Relaxed crystal structures

MgF2 (Pa-3), relaxed in r2SCAN:
{"group": "Pa-3", "cell": {"a": 4.936}, "sites": [["Mg", "4a", 0, 0, 0], ["F", "8c", 0.341, 0.341, 0.341]]}

MgF2 (P42/mnm), relaxed in PBEsol:
{"group": "P4_2/mnm", "cell": {"a": 4.639, "c": 3.063}, "sites": [["Mg", "2a", 0, 0, 0], ["F", "4f", 0.3034, 0.3034, 0]]}

MgF2 (I41/amd), relaxed in r2SCAN:
{"group": "I4_1/amd", "origin": 1, "cell": {"a": 3.879, "c": 9.546}, "sites": [["Mg", "4a", 0, 0, 0], ["F", "8e", 0, 0, 0.2111]]}
